Relaxed structures from a DFT study of these cases:
- aniline adsorbed on amorphous SiO2 with 4.1 Si-CH3 per nm²
- the reaction aniline → NHPh* + H* (by N-H scission, opening one of the surface's Si-O bonds) on amorphous SiO2 with 4.1 Si-CH3 per nm²

They can include metastable forms and reference structures, such as a clean host or a free molecule. Learned potentials proposed many of the starting structures, and made any amorphous part.

A slab (C6H24O54Si29), relaxed in r2SCAN+rVV10 with the first 34 atoms held:
113
Lattice="12.0481 0 0 -0.1842 12.0409 0 0 0 32.5" pbc="T T F"
H 6.495 8.504 6
H 1.397 2.37 6.221
H 5.891 4.253 6.189
H 11.44 11.547 6.236
O 0.269 11.59 6.618
O 0.771 2.226 6.933
O 8.161 3.645 7.092
H 10.634 4.226 7.212
Si 6.606 3.958 7.436
Si 6.571 8.685 7.449
Si 0.771 0.764 7.654
O 7.192 10.182 7.744
H 2.94 4.14 7.884
Si 9.444 3.98 8.027
O 5.941 2.668 8.148
O 7.549 7.546 8.092
O 5.076 8.57 8.086
O 2.237 0.405 8.21
O 6.488 5.182 8.481
O 9.145 0.083 8.704
O 11.695 0.874 8.784
O 9.067 5.368 8.81
O 3.884 10.753 8.875
O 9.703 2.679 8.951
Si 7.654 6.183 8.968
Si 7.948 10.878 9
Si 3.326 0.06 9.346
Si 10.2 1.178 9.301
Si 4.285 9.267 9.312
O 8.806 9.659 9.647
O 2.968 8.441 9.835
O 6.863 11.426 10.101
O 5.329 9.28 10.562
O 2.308 11.819 10.685
Si 2.996 4.305 9.335
O 2.988 5.899 9.48
O 4.469 1.165 9.659
Si 5.356 2.518 9.667
O 4.366 3.745 9.985
O 1.778 3.629 10.171
O 7.332 6.455 10.527
Si 2.849 7.031 10.595
O 6.513 2.623 10.814
O 10.334 1.086 10.901
Si 9.225 9.486 11.203
O 1.421 6.818 11.339
O 10.704 10.049 11.438
O 11.71 3.271 11.585
O 4.148 7.028 11.582
Si 1.281 3.34 11.688
O 9.045 7.975 11.716
Si 7.105 11.454 11.711
O 9.017 3.141 11.821
Si 10.44 2.333 11.933
Si 4.982 8.397 11.916
Si 7.571 2.407 12.026
Si 7.706 7.088 11.963
Si 2.028 0.32 12.131
O 7.922 0.839 12.065
O 8.205 10.357 12.093
O 1.976 1.955 12.215
O 0.34 11.859 12.358
O 6.425 7.959 12.513
O 1.656 4.597 12.682
Si 11.459 10.612 12.749
O 5.885 11.217 12.743
Si 1.17 6.158 12.807
O 3.97 9.248 12.847
O 8.067 5.992 13.072
O 0.337 9.362 13.191
O 2.797 11.665 13.247
O 10.734 1.772 13.407
O 11.72 6.206 13.441
O 7.052 2.723 13.537
O 1.953 7.203 13.799
Si 3.385 10.307 13.931
O 10.415 11.195 13.864
H 10.399 4.315 14.172
H 8.921 3.447 14.293
Si 1.164 8.553 14.324
Si 5.997 11.186 14.405
Si 10.319 0.653 14.504
Si 8.571 5.843 14.625
H 7.11 9.07 14.711
H 8.319 10.342 14.706
O 8.758 0.967 14.848
C 9.479 4.242 14.753
O 6.209 0.668 14.927
Si 7.347 1.806 14.892
O 2.269 9.585 14.864
O 4.569 10.654 14.945
Si 11.325 6.653 15.001
O 9.731 6.957 15.002
C 7.319 10.087 15.045
O 0.06 8.046 15.386
H 6.299 5.431 15.453
H 6.742 7.128 15.609
C 7.111 6.107 15.724
H 0.356 0.714 15.781
H 9.739 3.964 15.772
H -0.06 4.395 15.843
C 11.343 0.823 16.019
H 7.296 10.101 16.137
C 11.961 5.413 16.225
H 11.197 1.797 16.491
C 7.123 2.743 16.457
H 6.105 3.138 16.492
H 0.931 5.703 16.49
H 7.814 3.559 16.638
H 11.087 0.051 16.748
H 7.352 5.958 16.778
H 11.372 5.421 17.144
H 7.218 2.023 17.274

A slab (C12H31NO54Si29), relaxed in r2SCAN+rVV10 with the first 34 atoms held:
127
Lattice="12.0481 0 0 -0.1842 12.0409 0 0 0 32.5" pbc="T T F"
H 6.495 8.504 6
H 1.397 2.37 6.221
H 5.891 4.253 6.189
H 11.44 11.547 6.236
O 0.269 11.59 6.618
O 0.771 2.226 6.933
O 8.161 3.645 7.092
H 10.634 4.226 7.212
Si 6.606 3.958 7.436
Si 6.571 8.685 7.449
Si 0.771 0.764 7.654
O 7.192 10.182 7.744
H 2.94 4.14 7.884
Si 9.444 3.98 8.027
O 5.941 2.668 8.148
O 7.549 7.546 8.092
O 5.076 8.57 8.086
O 2.237 0.405 8.21
O 6.488 5.182 8.481
O 9.145 0.083 8.704
O 11.695 0.874 8.784
O 9.067 5.368 8.81
O 3.884 10.753 8.875
O 9.703 2.679 8.951
Si 7.654 6.183 8.968
Si 7.948 10.878 9
Si 3.326 0.06 9.346
Si 10.2 1.178 9.301
Si 4.285 9.267 9.312
O 8.806 9.659 9.647
O 2.968 8.441 9.835
O 6.863 11.426 10.101
O 5.329 9.28 10.562
O 2.308 11.819 10.685
Si 2.979 4.309 9.309
O 2.956 5.903 9.468
O 4.452 1.172 9.646
Si 5.316 2.532 9.638
O 1.754 3.546 10.035
O 4.343 3.763 9.976
O 7.342 6.436 10.537
Si 2.949 7.015 10.613
O 6.487 2.636 10.737
O 10.29 1.132 10.92
Si 9.191 9.512 11.24
O 11.669 3.311 11.377
Si 1.234 3.234 11.535
O 4.308 7.022 11.502
O 1.682 6.692 11.561
O 8.933 3.249 11.676
O 9.063 7.977 11.669
O 10.643 10.021 11.75
Si 7.072 11.523 11.71
Si 10.367 2.485 11.843
Si 5.054 8.408 11.923
Si 7.513 2.499 11.96
Si 7.74 7.087 11.96
Si 1.948 0.256 12.11
O 7.855 0.924 12.097
O 1.88 1.868 12.109
O 8.124 10.37 12.081
H 0.398 8.521 12.206
O 0.253 11.854 12.406
O 6.495 7.996 12.524
O 1.75 4.32 12.597
O 5.821 11.3 12.709
O 1.089 8.79 12.816
O 4.03 9.167 12.933
Si 1.562 5.877 12.971
Si 11.095 10.976 12.996
O 8.137 6.052 13.11
O 2.778 11.637 13.182
O 10.612 2.216 13.411
O 6.917 2.961 13.392
O 9.867 11.816 13.605
O 0.098 6.022 13.658
H 3.191 7.282 13.903
Si 3.381 10.317 13.907
N 2.803 6.358 14.041
O 11.623 10.214 14.329
H 8.765 3.743 14.391
Si 0.786 9.154 14.371
Si 5.921 11.395 14.37
Si 10.047 1.142 14.493
H 10.373 4.324 14.542
H 7.249 9.423 14.644
Si 8.713 6.104 14.652
O 6.025 0.906 14.792
Si 7.049 2.155 14.826
H 2.44 3.823 14.809
O 10.017 7.101 14.778
H 8.298 10.811 14.831
O 2.223 9.699 14.85
O 4.544 10.747 14.922
O 8.539 1.491 14.964
C 9.374 4.422 14.965
Si 11.558 6.639 15.066
C 7.312 10.427 15.066
C 3.065 5.824 15.304
O 0.369 7.983 15.374
H 0.142 0.869 15.643
C 2.809 4.476 15.59
H 6.439 6.119 15.594
H 7.156 7.725 15.668
C 7.366 6.663 15.787
C 11.16 1.062 15.951
H 9.404 4.107 16.006
H 5.578 3.635 16.057
H 3.779 7.686 16.109
H 7.195 10.358 16.15
C 6.56 3.197 16.25
H 11.866 4.502 16.309
C 3.586 6.638 16.317
H 11.139 2 16.508
H 7.247 4 16.494
C 11.793 5.562 16.548
H 10.858 0.258 16.624
H 7.64 6.5 16.833
C 3.033 3.977 16.866
H 0.672 5.855 17.043
H 6.458 2.553 17.128
H 2.826 2.932 17.066
H 10.973 5.698 17.257
C 3.823 6.123 17.582
C 3.537 4.792 17.873
H 4.221 6.774 18.352
H 3.715 4.395 18.865
